Relaxed crystal structures

SrLu2O4 (Cmcm), relaxed in PBE0:
{"group": "Cmcm", "cell": {"a": 3.304, "b": 10.937, "c": 10.985}, "sites": [["Sr", "4c", 0, 0.1123, 0.25], ["Lu", "8f", 0, 0.3665, 0.0722], ["O", "4a", 0, 0, 0], ["O", "4c", 0, 0.4498, 0.25], ["O", "8f", 0, 0.2639, 0.6075]]}

SrSc2O4 (Cmcm), relaxed in PBE0:
{"group": "Cmcm", "cell": {"a": 3.176, "b": 10.442, "c": 10.582}, "sites": [["Sr", "4c", 0, 0.1111, 0.25], ["Sc", "8f", 0, 0.3646, 0.0707], ["O", "4a", 0, 0, 0], ["O", "4c", 0, 0.4359, 0.25], ["O", "8f", 0, 0.2629, 0.6041]]}

CaLu2O4 (Cmcm), relaxed in PBE0:
{"group": "Cmcm", "cell": {"a": 3.242, "b": 10.779, "c": 10.773}, "sites": [["Ca", "4c", 0, 0.112, 0.25], ["Lu", "8f", 0, 0.3674, 0.0739], ["O", "4a", 0, 0, 0], ["O", "4c", 0, 0.4625, 0.25], ["O", "8f", 0, 0.2667, 0.6122]]}

BaLu2O4 (Cmcm), relaxed in PBE0:
{"group": "Cmcm", "cell": {"a": 3.367, "b": 11.106, "c": 11.291}, "sites": [["Ba", "4c", 0, 0.1119, 0.25], ["Lu", "8f", 0, 0.3653, 0.0705], ["O", "4a", 0, 0, 0], ["O", "4c", 0, 0.4352, 0.25], ["O", "8f", 0, 0.2606, 0.6012]]}

RaLu2O4 (Cmcm), relaxed in PBE0:
{"group": "Cmcm", "cell": {"a": 3.405, "b": 11.193, "c": 11.444}, "sites": [["Ra", "4c", 0, 0.1119, 0.25], ["Lu", "8f", 0, 0.3645, 0.0699], ["O", "4a", 0, 0, 0], ["O", "4c", 0, 0.4278, 0.25], ["O", "8f", 0, 0.2589, 0.5981]]}

CaSc2O4 (Cmcm), relaxed in PBE0:
{"group": "Cmcm", "cell": {"a": 3.11, "b": 10.275, "c": 10.358}, "sites": [["Ca", "4c", 0, 0.1117, 0.25], ["Sc", "8f", 0, 0.3662, 0.0724], ["O", "4a", 0, 0, 0], ["O", "4c", 0, 0.4503, 0.25], ["O", "8f", 0, 0.2654, 0.6094]]}
